Relaxed structures: Fm-3m HfN(100) on Pnma TiB(210)

4 cells of HfN(100) on 1 of TiB(210), with [001] along [001]; the film is strained by +0.9% and −4.5% in the plane and +0.8% along its normal. The learned potential PET-MAD placed the film on the substrate, for up to three pairs of terminations. DFT then relaxed up to 6 Å on each side of the interface, with the rest of the substrate held and the rest of the film rigid, and the same atoms of each slab alone.

The slab of Pnma TiB(210) alone (24 B and 24 Ti atoms), relaxed in r2SCAN+rVV10:
48
Lattice="4.5536 0 0 0 8.6232 0 0 0 25.6" pbc="T T F"
B 0.5 0.387 7.143
B 1.781 4.7 7.143
Ti 1.68 2.414 7.203
Ti 0.6 6.721 7.202
Ti 3.98 4.128 7.697
Ti 2.854 8.438 7.696
B 4.143 1.746 7.809
B 2.69 6.057 7.811
B 0.455 2.585 9.167
B 1.824 6.896 9.169
Ti 0.568 0.235 9.39
Ti 1.711 4.545 9.391
Ti 2.833 1.941 9.789
Ti 3.999 6.254 9.789
B 4.098 3.918 9.991
B 2.735 8.229 9.991
B 1.829 0.42 11.327
B 0.448 4.732 11.326
Ti 0.564 2.388 11.507
Ti 1.714 6.698 11.509
Ti 2.833 4.093 11.949
Ti 3.997 8.404 11.949
B 2.732 1.754 12.132
B 4.098 6.066 12.132
B 1.821 2.571 13.469
B 0.455 6.882 13.469
Ti 1.72 0.222 13.64
Ti 0.557 4.534 13.64
Ti 3.994 1.925 14.091
Ti 2.837 6.237 14.092
B 2.722 3.903 14.286
B 4.108 8.215 14.286
B 0.459 0.41 15.628
B 1.818 4.722 15.627
Ti 1.714 2.398 15.825
Ti 0.562 6.71 15.825
Ti 3.981 4.093 16.229
Ti 2.849 8.405 16.23
B 4.107 1.75 16.441
B 2.724 6.061 16.441
B 0.42 2.605 17.776
B 1.857 6.917 17.776
Ti 0.573 0.203 17.943
Ti 1.704 4.515 17.943
Ti 2.848 1.942 18.359
Ti 3.983 6.254 18.359
B 4.07 3.957 18.475
B 2.761 8.269 18.475

The strained slab of Fm-3m HfN(100) alone (24 Hf and 24 N atoms), relaxed in r2SCAN+rVV10:
48
Lattice="4.5536 0 0 0 8.6232 0 0 0 25.6" pbc="T T F"
N 1.131 0.088 7.058
N 3.407 2.244 7.058
N 1.131 4.399 7.058
N 3.407 6.555 7.058
Hf 3.407 0.088 7.206
Hf 1.13 2.244 7.205
Hf 3.407 4.399 7.206
Hf 1.13 6.555 7.206
N 3.407 0.088 9.308
N 1.131 2.244 9.308
N 3.407 4.4 9.308
N 1.131 6.556 9.308
Hf 1.131 0.088 9.447
Hf 3.408 2.244 9.447
Hf 1.131 4.4 9.447
Hf 3.408 6.556 9.447
Hf 3.409 0.088 11.589
Hf 1.132 2.244 11.589
Hf 3.409 4.4 11.589
Hf 1.132 6.556 11.589
N 1.132 0.088 11.736
N 3.408 2.244 11.736
N 1.132 4.4 11.736
N 3.408 6.556 11.736
Hf 1.132 0.088 13.931
N 3.409 0.088 13.931
N 1.132 2.244 13.931
Hf 3.409 2.244 13.931
Hf 1.132 4.4 13.931
N 3.409 4.4 13.931
N 1.132 6.556 13.931
Hf 3.409 6.556 13.931
N 1.134 0.087 16.209
Hf 3.41 0.087 16.197
Hf 1.133 2.243 16.197
N 3.411 2.243 16.209
N 1.134 4.399 16.209
Hf 3.41 4.399 16.197
Hf 1.133 6.555 16.197
N 3.411 6.555 16.209
Hf 1.135 0.089 18.369
Hf 3.412 2.244 18.369
Hf 1.135 4.4 18.369
Hf 3.412 6.556 18.369
N 3.412 0.088 18.596
N 1.135 2.244 18.596
N 3.412 4.4 18.596
N 1.135 6.556 18.596
